Relaxed structures from a DFT study of an O vacancy near the interface of amorphous Al2O3 on amorphous InGaZn4O7

They can include metastable forms and reference structures, such as a clean host or a free molecule. Learned potentials proposed many of the starting structures, and made any amorphous part.

A reaction's end (Al52Ga11H2In11O154Zn44), relaxed in r2SCAN:
274
Lattice="11 0 0 0 11 0 0 0 25.5228" pbc="T T T"
Al 3.626 1.357 0.042
Zn 3.571 4.408 0.056
Zn 0.554 1.338 0.212
O 5.526 3.915 0.171
O 8.559 7.75 0.163
Al 10.678 4.583 0.355
Zn 2.227 6.99 0.402
Zn 5.083 8.636 0.379
Ga 6.644 0.495 0.521
Zn 10.505 7.908 0.461
O 7 9.725 0.575
In 7.553 5.807 0.671
O 3.204 8.856 0.79
Zn 8.613 2.29 1.433
O 2.974 5.606 1.439
O 5.992 7.196 1.42
O 3.955 1.858 1.702
O 10.414 1.538 1.824
O 6.872 1.355 2.125
O 7.748 3.966 2.056
O 10.839 4.466 2.142
O 0.863 7.599 2.091
In 7.736 8.443 2.119
In 5.694 3.18 2.277
Zn 4.451 6.511 2.385
O 8.653 6.574 2.538
Zn 1.339 5.69 2.585
Zn 2.357 8.899 2.633
Zn 10.723 10.877 2.803
O 9.536 9.344 2.943
O 1.667 10.671 3.007
Ga 3.042 0.937 3.05
Zn 0.308 2.76 3.162
O 4.834 4.85 3.3
Zn 10.471 7.67 3.535
In 8.908 4.803 3.638
O 3.78 7.904 3.611
O 6.948 9.606 3.628
O 2.139 2.416 3.778
O 4.389 10.973 3.829
Zn 6.298 0.626 3.865
O 5.497 2.499 4.377
O 1.93 5.456 4.445
Zn 5.266 8.947 4.413
Ga 8.635 10.011 4.591
O 10.157 3.335 4.69
In 3.39 3.82 4.661
O 10.276 0.151 4.784
Zn 5.718 5.716 4.801
O 0.885 8.348 4.857
O 9.915 6.286 5.006
Zn 2.579 7.303 5.058
O 7.537 4.99 5.281
Zn 0.978 10.279 5.271
O 7.679 0.445 5.354
O 6.326 7.369 5.479
Zn 4.291 0.481 5.721
In 0.336 4.803 5.717
O 8.879 8.623 5.779
Zn 9.414 1.568 5.909
Ga 8.081 6.846 5.901
O 4.631 4.636 6.065
O 2.445 0.186 6.194
In 6.431 3.222 6.186
O 5.139 9.761 6.181
O 1.78 3.505 6.576
In 10.69 7.928 6.61
O 3.243 7.769 6.801
Zn 6.681 10.805 6.925
O 5.394 1.443 7.044
Zn 1.483 1.587 6.983
O 8.191 2.466 7.159
Zn 5.322 8.15 7.177
O 0.517 6.132 7.396
O 0.708 9.524 7.408
Zn 2.756 9.582 7.489
O 10.683 1.453 7.596
O 8.711 6.871 7.722
Zn 4.674 5.136 7.931
Zn 2.308 6.765 8.13
O 6.209 4.016 8.223
Ga 1.914 3.772 8.432
O 5.63 6.777 8.426
Zn 9.684 2.852 8.548
O 6.788 9.664 8.465
Zn 4.255 1.169 8.591
Zn 0.013 10.819 8.655
Zn 6.984 2.334 8.787
O 2.552 2.085 8.862
O 3.022 5.106 8.927
Zn 7.246 5.602 8.877
Zn 10.181 5.7 8.896
O 3.861 10.281 8.965
In 8.276 8.437 9.198
O 0.347 3.968 9.357
O 8.742 4.458 9.372
O 2.18 7.848 9.671
O 9.492 10.083 9.707
O 5.689 1.416 9.959
O 8.549 2.032 10.102
Zn 5.681 10.124 10.082
O 10.326 7.135 10.21
O 1.143 10.944 10.274
Zn 5.278 6.958 10.375
O 7.405 7.024 10.486
In 2.835 9.57 10.716
Ga 8.515 0.331 10.778
In 2.16 1.683 10.946
Zn 3.75 5.148 10.906
Ga 1.011 7.259 10.923
Ga 8.421 3.682 11.131
O 4.734 8.676 11.236
Zn 0.416 4.373 11.303
Ga 5.406 2.515 11.389
Zn 10.768 9.925 11.392
O 7.136 10.339 11.37
O 3.698 3.231 11.491
O 6.607 3.959 11.46
Zn 8.921 6.92 11.74
O 3.458 0.282 11.837
O 9.63 4.925 11.85
O 1.673 5.791 11.932
O 1.198 8.734 12.027
O 0.703 2.635 12.119
O 9.706 0.329 12.193
O 9.431 8.604 12.671
O 8.495 2.629 12.915
Zn 6.513 5.306 12.886
Zn 4.947 7.814 12.953
Zn 7.837 9.655 13.037
O 5.619 1.63 13.121
Ga 10.191 1.888 13.056
H 5.259 6.198 13.345
Al 4.104 0.566 13.421
Al 2.031 6.082 13.716
O 8.092 6.235 13.657
Zn 0.049 8.543 13.688
Zn 9.728 5.26 13.796
O 3.144 7.472 13.917
Zn 4.324 3.309 14.041
Ga 7.144 2.299 14.121
Zn 1.539 2.735 14.104
O 6.469 8.455 14.111
O 3.187 1.737 14.275
O 2.726 4.517 14.261
O 0.377 6.657 14.298
O 4.262 10.019 14.343
O 0.207 1.239 14.389
O 10.648 3.77 14.417
O 6.254 3.977 14.389
O 7.253 10.795 14.593
O 1.291 9.618 14.791
Al 2.913 8.919 14.923
Al 7.611 7.345 14.971
H 4.269 6.337 15.196
Al 5.847 9.856 15.241
Al 0.408 10.986 15.521
O 7.877 1.934 15.815
O 9.029 7.833 15.903
Al 8.188 0.222 16.011
O 4.362 5.744 15.962
O 9.752 10.421 15.955
Al 10.798 3.794 16.136
Al 6.017 4.736 16.051
Al 0.345 6.706 16.118
O 4.602 3.34 16.188
Al 2.911 4.427 16.175
O 6.72 6.422 16.159
O 1.519 3.246 16.284
O 1.94 6.028 16.267
O 5.364 0.235 16.551
O 10.199 5.452 16.629
O 3.212 8.438 16.588
O 6.375 8.96 16.69
O 0.963 0.517 17.026
O 7.496 4.223 16.991
Al 9.762 8.972 16.984
Al 4.859 1.845 17.118
O 0.381 8.234 17.068
O 9.899 2.902 17.286
Al 1.634 1.982 17.549
Al 8.007 2.577 17.547
Al 3.411 6.492 17.474
Al 8.667 5.402 17.594
O 7.763 0.033 17.746
Al 6.408 7.481 17.756
Al 1.963 8.725 17.834
O 3.314 1.561 17.95
O 3.175 4.706 17.966
Al 6.092 10.283 17.982
O 6.198 2.406 18.195
O 5.013 6.551 18.386
O 7.784 6.621 18.529
O 2.428 7.278 18.684
O 9.516 9.462 18.677
O 1.129 2.939 18.946
O 2.25 10.084 18.87
O 8.803 1.932 19.117
Al 10.233 3.093 19.14
O 9.213 4.613 19.143
O 5.944 8.834 19.058
O 5.129 0.185 19.34
Al 8.96 0.165 19.256
Al 3.365 0.393 19.291
Al 2.548 4.189 19.523
Al 5.768 3.115 19.737
O 6.466 4.72 20.048
O 3.969 3.09 20.126
O 1.149 5.312 20.066
Al 5.193 5.952 20.051
Al 10.012 8.543 20.084
Al 8.173 5.658 20.165
O 0.735 8.442 20.189
O 10.697 0.282 20.275
Al 2.011 6.996 20.368
O 9.31 7.042 20.461
Al 1.204 10.173 20.453
O 3.584 5.579 20.633
Al 5.037 8.661 20.573
O 7.778 10.812 20.567
O 2.469 0.45 20.825
Al 6.137 0.361 20.896
O 10.551 3.047 20.964
O 3.313 8.352 21.005
O 5.95 2.092 21.165
O 5.86 7.17 21.17
Al 0.581 4.392 21.436
Al 10.761 1.447 21.695
O 9.543 9.215 21.667
O 5.304 9.998 21.663
Al 4.295 2.632 21.868
O 2.194 3.783 22.043
O 8.383 5.569 22.027
O 1.839 6.644 22.155
Al 9.037 7.317 22.198
Al 8.419 10.497 22.247
O 0.956 10.103 22.389
O 9.245 1.143 22.539
Al 3.295 5.34 22.516
Al 2.363 0.339 22.619
O 3.988 1.154 22.789
O 4.726 4.094 22.818
Al 2.989 8.076 22.775
O 6.844 0.334 22.986
O 1.083 1.642 22.952
O 10.789 4.832 22.973
O 7.633 7.966 22.992
Al 5.984 7.227 23.077
O 4.223 6.829 23.16
Al 8.957 4.598 23.348
O 10.445 7.506 23.28
O 7.557 3.392 23.394
Al 10.622 9.324 23.397
Al 5.075 10.564 23.398
O 3.268 9.85 23.499
Al 7.902 1.674 23.559
Al 0.824 6.365 23.678
Al 1.657 3.281 23.787
O 8.967 9.959 23.915
Al 6.048 4.231 24.006
O 2.285 5.099 24.096
O 5.753 8.869 24.093
O 6.555 5.892 24.196
O 1.945 7.87 24.24
Al 7.702 8.892 24.561
O 3.046 2.753 24.756
Al 2.121 9.578 25.023
O 5.053 0.412 25.089
O 0.408 3.171 25.118
O 9.072 4.734 25.129
O 0.299 9.539 25.108
O 8.006 1.48 25.28
O 0.337 6.152 25.437
O 2.176 0.339 25.471

A reaction's end (Al52Ga11H2In11O154Zn44), relaxed in r2SCAN:
274
Lattice="11 0 0 0 11 0 0 0 25.5228" pbc="T T T"
Al 3.623 1.357 0.047
Zn 3.571 4.403 0.05
Zn 0.551 1.335 0.196
O 5.519 3.9 0.171
O 8.561 7.757 0.172
Al 10.682 4.584 0.351
Zn 2.249 6.969 0.369
Zn 10.514 7.908 0.445
Zn 5.085 8.638 0.378
Ga 6.645 0.503 0.521
O 7.006 9.734 0.58
In 7.557 5.819 0.667
O 3.204 8.847 0.788
Zn 8.61 2.307 1.428
O 2.979 5.605 1.441
O 5.995 7.203 1.431
O 3.951 1.865 1.708
O 10.414 1.551 1.821
O 6.869 1.365 2.127
O 7.744 3.981 2.059
O 10.841 4.472 2.139
O 0.855 7.605 2.094
In 7.736 8.453 2.121
In 5.69 3.19 2.276
Zn 4.45 6.518 2.387
Zn 1.338 5.702 2.576
O 8.66 6.588 2.554
Zn 2.351 8.893 2.615
Zn 10.698 10.891 2.785
Ga 3.037 0.945 3.047
O 9.53 9.354 2.954
O 1.656 10.668 3.038
Zn 0.304 2.773 3.163
O 4.833 4.859 3.31
Zn 10.463 7.671 3.529
In 8.902 4.813 3.644
O 3.774 7.91 3.617
O 6.944 9.615 3.632
O 2.134 2.418 3.788
O 4.381 10.982 3.834
Zn 6.293 0.637 3.867
O 5.49 2.508 4.381
O 1.922 5.464 4.445
Zn 5.26 8.96 4.407
Ga 8.631 10.023 4.598
O 10.155 3.353 4.692
In 3.385 3.83 4.66
O 10.273 0.164 4.784
Zn 5.713 5.723 4.815
O 0.884 8.362 4.861
O 9.909 6.304 5.02
Zn 2.576 7.307 5.065
Zn 1.016 10.304 5.162
O 7.533 5 5.291
O 7.666 0.448 5.367
O 6.327 7.38 5.482
Zn 4.272 0.488 5.723
In 0.331 4.819 5.724
O 8.877 8.643 5.797
Zn 9.402 1.569 5.921
Ga 8.085 6.861 5.902
O 4.615 4.646 6.077
O 2.42 0.176 6.19
In 6.417 3.228 6.192
O 5.115 9.763 6.18
O 1.762 3.508 6.58
In 10.699 7.952 6.608
O 3.226 7.756 6.819
Zn 6.656 10.807 6.933
O 5.368 1.448 7.048
Zn 1.464 1.581 6.982
O 8.174 2.474 7.161
Zn 5.3 8.146 7.162
O 0.511 6.146 7.403
O 0.729 9.47 7.51
Zn 2.75 9.588 7.486
O 10.665 1.457 7.601
O 8.703 6.89 7.727
Zn 4.645 5.123 7.958
O 6.198 4.031 8.226
Zn 2.273 6.787 8.165
Ga 1.891 3.758 8.435
O 5.615 6.77 8.412
O 6.759 9.671 8.479
Zn 4.229 1.17 8.6
Zn 9.669 2.862 8.558
Zn 0.011 10.83 8.664
O 2.517 2.065 8.848
Zn 6.967 2.346 8.794
Zn 7.26 5.618 8.84
O 2.995 5.092 8.947
Zn 10.191 5.715 8.928
O 3.855 10.269 8.972
In 8.302 8.487 9.17
O 0.336 3.975 9.369
O 8.737 4.477 9.364
O 9.476 10.129 9.713
O 2.314 7.72 9.803
O 5.666 1.435 9.96
O 8.523 2.056 10.099
Zn 5.673 10.207 10.112
O 10.373 7.144 10.233
Zn 5.404 7.214 10.291
O 1.151 10.931 10.271
O 7.443 7.069 10.445
In 2.836 9.553 10.733
Ga 8.516 0.373 10.82
H 4.776 5.778 10.828
In 2.144 1.657 10.961
Zn 3.353 5.079 10.991
Ga 1.035 7.241 11.009
Ga 8.393 3.701 11.135
Zn 0.392 4.373 11.337
O 4.753 8.701 11.296
Ga 5.384 2.549 11.392
O 3.648 3.188 11.431
Zn 10.75 9.953 11.405
O 7.127 10.383 11.392
O 6.582 3.987 11.456
Zn 8.928 6.951 11.745
O 3.496 0.269 11.81
O 9.61 4.943 11.837
O 1.713 5.747 11.975
O 1.179 8.772 12.021
O 0.709 2.643 12.122
O 9.735 0.395 12.192
O 9.418 8.651 12.648
O 8.471 2.647 12.898
Zn 6.514 5.315 12.938
H 5.164 6.157 13.048
Zn 7.798 9.643 13.049
O 5.619 1.665 13.12
Ga 10.19 1.955 13.104
Zn 4.899 7.804 13.055
Al 4.131 0.54 13.405
O 8.093 6.257 13.645
Zn 0.043 8.58 13.685
Zn 9.741 5.283 13.784
O 3.066 7.546 13.842
Al 2.061 6.085 14.025
Ga 7.141 2.361 14.136
Zn 1.573 2.725 14.119
Zn 4.349 3.249 14.12
O 6.47 8.419 14.144
O 2.766 4.44 14.223
O 0.277 6.675 14.215
O 3.181 1.671 14.258
O 4.286 10.002 14.338
O 0.22 1.243 14.393
O 10.595 3.738 14.398
O 6.255 4.014 14.419
O 7.244 10.764 14.608
O 1.286 9.627 14.811
Al 2.913 8.926 14.922
Al 7.652 7.345 14.992
Al 5.85 9.825 15.272
Al 0.413 0.001 15.535
O 7.865 1.929 15.806
O 9.137 7.819 15.861
Al 8.188 0.222 16.006
O 4.382 5.692 16.023
O 1.863 6.033 15.985
Al 0.217 6.738 16.049
O 9.754 10.427 15.958
Al 10.795 3.787 16.123
Al 5.942 4.797 16.083
O 4.583 3.244 16.177
Al 2.99 4.443 16.154
O 6.847 6.411 16.226
O 1.526 3.264 16.267
O 5.358 0.183 16.575
O 10.153 5.432 16.603
O 3.237 8.433 16.577
O 6.444 8.945 16.712
O 0.948 0.536 17.044
O 7.426 4.193 17.029
Al 9.789 8.984 16.988
Al 4.857 1.798 17.134
O 0.39 8.217 17.071
O 9.888 2.888 17.269
Al 3.539 6.499 17.41
Al 1.641 2.003 17.535
Al 7.99 2.564 17.553
Al 8.602 5.393 17.563
O 7.775 0.047 17.747
Al 6.453 7.481 17.795
Al 1.98 8.679 17.819
O 3.083 4.744 17.942
O 3.306 1.543 17.961
Al 6.12 10.272 17.998
O 6.189 2.356 18.219
O 5.058 6.566 18.434
O 7.817 6.628 18.575
O 2.46 7.224 18.631
O 9.511 9.448 18.682
O 1.121 2.941 18.939
O 2.246 10.05 18.852
O 8.809 1.929 19.123
Al 10.229 3.093 19.12
O 9.209 4.602 19.118
O 5.992 8.836 19.082
O 5.117 0.156 19.343
Al 8.967 0.164 19.258
Al 3.354 0.357 19.273
Al 2.525 4.191 19.492
Al 5.763 3.112 19.736
O 3.962 3.116 20.115
O 6.476 4.708 20.066
O 1.151 5.308 20.07
Al 5.208 5.944 20.081
Al 10.023 8.516 20.079
Al 8.2 5.641 20.164
O 0.748 8.42 20.166
O 10.696 0.269 20.275
Al 2.041 6.975 20.335
Al 1.203 10.153 20.434
O 9.358 7.006 20.485
O 3.586 5.592 20.643
Al 5.052 8.657 20.576
O 7.774 10.817 20.567
O 2.466 0.431 20.809
Al 6.126 0.359 20.886
O 10.551 3.046 20.958
O 3.323 8.35 20.989
O 5.927 2.085 21.166
O 5.867 7.17 21.195
Al 0.582 4.386 21.432
Al 10.758 1.445 21.683
O 9.538 9.202 21.659
O 5.309 9.996 21.671
Al 4.273 2.64 21.857
O 8.376 5.562 22.038
O 2.195 3.775 22.052
O 1.841 6.648 22.146
Al 9.037 7.308 22.205
Al 8.419 10.495 22.239
O 0.964 10.079 22.378
O 9.246 1.142 22.536
Al 3.294 5.346 22.515
Al 2.362 0.329 22.599
O 3.975 1.158 22.785
O 4.722 4.095 22.821
Al 2.981 8.08 22.758
O 1.079 1.626 22.95
O 6.846 0.332 23
O 10.793 4.829 22.973
O 7.638 7.955 23.01
Al 5.981 7.229 23.088
O 4.218 6.838 23.17
Al 8.961 4.59 23.348
O 10.442 7.504 23.293
O 7.558 3.388 23.403
Al 10.625 9.321 23.387
Al 5.077 10.571 23.397
O 3.267 9.855 23.501
Al 7.905 1.67 23.56
Al 0.824 6.365 23.667
Al 1.653 3.275 23.782
O 8.972 9.959 23.909
Al 6.045 4.227 24.006
O 2.286 5.102 24.099
O 5.758 8.875 24.1
O 6.541 5.89 24.214
O 1.941 7.875 24.233
Al 7.706 8.899 24.562
O 3.03 2.748 24.764
Al 2.123 9.578 25.02
O 5.051 0.418 25.094
O 0.399 3.167 25.111
O 9.074 4.738 25.131
O 0.3 9.548 25.104
O 8.015 1.482 25.285
O 0.345 6.151 25.436
O 2.177 0.33 25.511

A reaction's end (Al52Ga11H2In11O154Zn44), relaxed in r2SCAN:
274
Lattice="11 0 0 0 11 0 0 0 25.5228" pbc="T T T"
Al 3.62 1.35 0.017
Zn 3.562 4.391 0.058
Zn 0.546 1.326 0.194
O 5.508 3.888 0.157
O 8.553 7.744 0.168
Al 10.668 4.57 0.349
Zn 2.223 6.969 0.397
Zn 5.076 8.625 0.392
Ga 6.63 0.483 0.525
Zn 10.496 7.887 0.464
O 6.998 9.716 0.593
In 7.541 5.795 0.675
O 3.195 8.847 0.786
Zn 8.603 2.29 1.422
O 2.974 5.591 1.44
O 5.981 7.191 1.423
O 3.95 1.855 1.677
O 10.402 1.527 1.797
O 7.724 3.95 2.043
O 6.862 1.345 2.128
O 10.832 4.449 2.133
O 0.864 7.586 2.085
In 7.726 8.422 2.139
In 5.681 3.168 2.276
Zn 4.452 6.489 2.391
O 8.629 6.545 2.519
Zn 1.336 5.662 2.585
Zn 2.363 8.871 2.623
Zn 10.664 10.868 2.753
Ga 3.051 0.939 3.022
O 9.531 9.31 2.983
O 1.656 10.666 2.98
Zn 0.306 2.745 3.16
O 4.848 4.835 3.318
Zn 10.51 7.661 3.536
In 8.916 4.783 3.614
O 3.786 7.89 3.617
O 6.959 9.578 3.672
O 2.137 2.391 3.785
O 4.396 10.947 3.792
Zn 6.333 0.595 3.855
O 5.443 2.447 4.411
Zn 5.223 8.996 4.403
O 1.915 5.454 4.452
Ga 8.66 9.992 4.642
O 10.155 3.325 4.687
In 3.383 3.825 4.678
O 10.294 0.148 4.771
Zn 5.745 5.741 4.795
O 0.964 8.417 4.839
O 9.916 6.345 4.99
Zn 1.114 10.38 5.016
Zn 2.605 7.258 5.07
O 7.552 4.988 5.26
O 7.669 0.414 5.387
O 6.382 7.386 5.504
Zn 4.329 0.601 5.656
In 0.316 4.818 5.745
Zn 9.418 1.589 5.863
Ga 8.158 6.847 5.882
O 8.919 8.677 5.931
O 2.464 0.226 6.137
O 4.652 4.664 6.072
In 6.447 3.249 6.153
O 5.014 9.763 6.212
O 1.829 3.532 6.595
In 10.829 8.05 6.59
O 3.28 7.691 6.825
Zn 1.456 1.615 6.898
Zn 6.624 10.75 6.921
O 5.422 1.445 7.088
O 8.196 2.482 7.126
Zn 5.315 8.054 7.098
Zn 2.922 9.618 7.34
O 0.554 6.202 7.407
O 10.69 1.451 7.585
O 8.652 6.78 7.728
O 0.917 9.398 7.684
Zn 4.642 5.076 7.948
O 6.213 4.011 8.23
Zn 2.285 6.841 8.216
Ga 1.906 3.778 8.44
Zn 9.673 2.876 8.477
O 5.571 6.729 8.476
O 6.74 9.623 8.495
Zn 4.188 1.209 8.558
Zn 0.055 10.83 8.627
Zn 6.94 2.27 8.697
Zn 7.276 5.599 8.764
O 2.527 2.106 8.929
Zn 10.219 5.741 8.861
O 3.051 5.085 9.05
In 8.396 8.488 9.017
O 3.884 10.297 8.97
O 8.777 4.481 9.331
O 0.365 4.015 9.396
O 9.487 10.14 9.709
O 2.431 7.609 9.94
O 5.636 1.461 9.958
O 8.502 2.043 10.055
Zn 5.606 7.571 10.141
Zn 5.675 10.343 10.066
O 10.405 7.111 10.257
O 1.119 10.957 10.295
O 7.492 7.136 10.405
In 2.784 9.583 10.637
Ga 8.5 0.364 10.786
In 2.1 1.677 10.988
Ga 8.381 3.69 11.003
Zn 3.062 4.927 10.989
Ga 1.039 7.25 11.056
Zn 0.279 4.389 11.33
O 4.72 8.725 11.281
Ga 5.394 2.545 11.399
O 6.563 4.022 11.407
Zn 10.733 9.986 11.404
O 7.074 10.454 11.421
O 3.683 3.227 11.576
Zn 8.939 7.017 11.697
O 3.459 0.265 11.801
O 9.501 4.946 11.873
O 1.168 8.801 12.033
O 0.658 2.67 12.149
O 1.656 5.754 12.084
O 9.674 0.411 12.21
H 5.022 5.871 12.451
O 9.4 8.674 12.674
O 8.382 2.675 12.947
Zn 7.045 4.947 13.024
Zn 7.811 9.706 13.041
O 5.566 1.642 13.136
Ga 10.117 1.981 13.112
H 4.723 5.846 13.145
Zn 4.793 8.209 13.088
Al 4.063 0.546 13.395
O 8.115 6.315 13.703
Zn 0.028 8.628 13.691
Zn 9.828 5.392 13.791
O 3.096 7.546 13.884
Zn 1.513 2.739 14.128
Zn 4.299 3.218 14.106
Al 2.05 6.093 14.064
O 6.426 8.437 14.136
Ga 7.087 2.219 14.185
O 2.752 4.444 14.244
O 3.107 1.65 14.268
O 0.286 6.737 14.268
O 4.262 9.993 14.326
O 0.131 1.279 14.426
O 10.583 3.794 14.411
O 6.216 3.964 14.438
O 7.216 10.806 14.62
O 1.268 9.664 14.817
Al 7.604 7.386 15.038
Al 2.866 8.933 14.968
Al 5.827 9.857 15.305
Al 0.379 0.028 15.549
O 7.845 1.916 15.857
O 9.086 7.834 15.907
O 4.355 5.67 16.021
O 1.866 6.038 16.011
O 9.733 10.422 15.97
Al 8.173 0.211 16.051
Al 10.78 3.798 16.137
Al 5.92 4.786 16.099
Al 0.231 6.747 16.1
O 4.558 3.219 16.175
Al 2.98 4.412 16.169
O 6.773 6.421 16.214
O 1.505 3.259 16.277
O 5.336 0.179 16.586
O 10.159 5.45 16.634
O 3.218 8.456 16.604
O 6.442 8.946 16.706
O 7.423 4.212 17.024
Al 9.772 8.988 17.015
O 0.921 0.541 17.059
O 0.382 8.236 17.086
Al 4.84 1.795 17.162
O 9.867 2.911 17.282
Al 3.514 6.468 17.425
Al 1.626 2 17.555
Al 7.978 2.586 17.576
Al 8.611 5.388 17.594
O 7.754 0.018 17.775
Al 6.424 7.47 17.797
Al 1.968 8.683 17.861
O 3.289 1.534 17.975
O 3.07 4.718 17.954
Al 6.102 10.267 18.027
O 6.178 2.371 18.224
O 5.038 6.539 18.432
O 7.796 6.624 18.569
O 2.44 7.207 18.634
O 9.505 9.45 18.7
O 2.243 10.06 18.872
O 1.104 2.935 18.952
O 8.796 1.921 19.124
Al 10.217 3.088 19.139
O 9.187 4.594 19.139
O 5.944 8.818 19.07
Al 8.959 0.158 19.283
Al 3.35 0.364 19.305
O 5.117 0.165 19.358
Al 2.516 4.185 19.522
Al 5.751 3.103 19.755
O 3.951 3.095 20.121
O 6.463 4.7 20.068
O 1.128 5.304 20.069
Al 5.191 5.931 20.087
Al 10.016 8.513 20.093
Al 8.176 5.641 20.182
O 0.742 8.421 20.156
O 10.685 0.271 20.282
Al 2.024 6.965 20.344
O 9.337 7.006 20.483
Al 1.191 10.155 20.456
O 3.567 5.574 20.635
Al 5.031 8.641 20.583
O 7.762 10.799 20.575
O 2.453 0.431 20.831
Al 6.125 0.352 20.931
O 10.531 3.043 20.967
O 3.304 8.332 20.986
O 5.92 2.082 21.18
O 5.858 7.159 21.187
Al 0.564 4.386 21.438
Al 10.744 1.443 21.697
O 9.537 9.199 21.665
O 5.288 9.976 21.671
Al 4.259 2.628 21.871
O 2.181 3.769 22.038
O 8.363 5.56 22.04
O 1.826 6.639 22.146
Al 9.028 7.303 22.212
Al 8.411 10.479 22.25
O 0.949 10.074 22.387
O 9.229 1.131 22.536
Al 3.281 5.336 22.52
Al 2.347 0.323 22.626
O 3.968 1.143 22.792
O 4.711 4.092 22.81
Al 2.969 8.066 22.764
O 1.066 1.626 22.947
O 6.828 0.322 22.974
O 10.776 4.826 22.971
O 7.625 7.961 23
Al 5.974 7.221 23.092
O 4.21 6.827 23.157
O 10.435 7.497 23.29
O 7.543 3.381 23.388
Al 8.945 4.582 23.351
Al 10.614 9.311 23.407
Al 5.061 10.54 23.405
O 3.258 9.831 23.492
Al 7.884 1.663 23.555
Al 0.815 6.356 23.677
Al 1.642 3.273 23.781
O 8.959 9.952 23.917
Al 6.033 4.221 24.002
O 2.272 5.091 24.09
O 5.748 8.861 24.105
O 6.538 5.882 24.2
O 1.934 7.858 24.238
Al 7.697 8.884 24.575
O 3.032 2.747 24.741
Al 2.112 9.562 25.021
O 5.045 0.395 25.084
O 0.395 3.16 25.104
O 9.062 4.722 25.126
O 0.291 9.529 25.113
O 7.986 1.467 25.275
O 2.171 0.329 25.444
O 0.331 6.138 25.434
